Relaxed crystal structures

Mo8NiP3 (P1), relaxed in r2SCAN:
{"group": "P1", "cell": {"a": 4.76, "b": 7.29, "c": 20.743, "alpha": 87.5, "beta": 83.76, "gamma": 71.15}, "sites": [["Mo", "1a", 0, 0, 0], ["Mo", "1a", -0.0106, 0.193, 0.7281], ["Mo", "1a", 0.0587, 0.0061, 0.8637], ["Mo", "1a", 0.0896, 0.3561, 0.942], ["Mo", "1a", 0.0956, 0.6441, 0.6165], ["Mo", "1a", 0.1497, 0.5878, 0.0641], ["Mo", "1a", 0.1773, 0.816, 0.7302], ["Mo", "1a", 0.1917, 0.9994, 0.5933], ["Mo", "1a", 0.2586, 0.0117, 0.4574], ["Mo", "1a", 0.2832, 0.366, 0.5136], ["Mo", "1a", 0.3096, 0.656, 0.1841], ["Mo", "1a", 0.3299, 0.9999, 0.334], ["Mo", "1a", 0.3451, 0.1797, 0.0606], ["Mo", "1a", 0.3961, 0.0127, 0.1954], ["Mo", "1a", 0.4247, 0.3547, 0.2762], ["Mo", "1a", 0.4327, 0.6517, 0.9415], ["Mo", "1a", 0.4727, 0.5913, 0.4028], ["Mo", "1a", 0.53, 1.0043, 0.9282], ["Mo", "1a", 0.5438, 0.8057, 0.0626], ["Mo", "1a", 0.6006, 0.0068, 0.7898], ["Mo", "1a", 0.6323, 0.3609, 0.8433], ["Mo", "1a", 0.6301, 0.6624, 0.5207], ["Mo", "1a", 0.6696, 0.185, 0.3937], ["Mo", "1a", 0.6594, 1.0031, 0.6687], ["Mo", "1a", 0.7104, 0.0252, 0.5297], ["Mo", "1a", 0.7454, 0.3573, 0.6133], ["Mo", "1a", 0.7659, 0.6456, 0.28], ["Mo", "1a", 0.8641, 0.8112, 0.3994], ["Mo", "1a", 0.8685, 0.997, 0.2615], ["Mo", "1a", 0.9363, 0.0048, 0.1238], ["Mo", "1a", 0.9658, 0.3593, 0.1794], ["Mo", "1a", 0.987, 0.6494, 0.8439], ["Ni", "1a", 0.0817, 0.3849, 0.3897], ["Ni", "1a", 0.3708, 0.4109, 0.7274], ["Ni", "1a", 0.7622, 0.3735, 0.0587], ["Ni", "1a", 0.7802, 0.5924, 0.7312], ["P", "1a", 0.1126, 0.7247, 0.4987], ["P", "1a", 0.1794, 0.298, 0.8223], ["P", "1a", 0.2283, 0.7033, 0.3033], ["P", "1a", 0.2752, 0.2898, 0.6325], ["P", "1a", 0.4713, 0.7144, 0.8237], ["P", "1a", 0.5093, 0.3125, 0.1511], ["P", "1a", 0.5607, 0.7069, 0.6391], ["P", "1a", 0.6102, 0.3006, 0.9667], ["P", "1a", 0.7954, 0.7144, 0.1615], ["P", "1a", 0.8275, 0.3233, 0.4839], ["P", "1a", 0.8979, 0.7074, 0.9646], ["P", "1a", 0.9501, 0.2911, 0.2983]]}

FeNiP6 (Pn-3), relaxed in r2SCAN:
{"group": "Pn-3", "origin": 1, "cell": {"a": 7.729}, "sites": [["Fe", "4b", 0.25, 0.25, 0.25], ["Ni", "4c", 0.75, 0.75, 0.75], ["P", "24h", 0.0049, 0.3489, 0.145]]}

LaNi8P24 (Pm-3), relaxed in r2SCAN:
{"group": "Pm-3", "cell": {"a": 7.859}, "sites": [["La", "1a", 0, 0, 0], ["Ni", "8i", 0.2492, 0.2492, 0.2492], ["P", "12j", 0, 0.3594, 0.1452], ["P", "12k", 0.5, 0.8575, 0.6411]]}

Ni8SnP24 (Pm-3), relaxed in r2SCAN:
{"group": "Pm-3", "cell": {"a": 7.853}, "sites": [["Sn", "1a", 0, 0, 0], ["Ni", "8i", 0.2506, 0.2506, 0.2506], ["P", "12j", 0, 0.3552, 0.1415], ["P", "12k", 0.5, 0.8561, 0.6418]]}
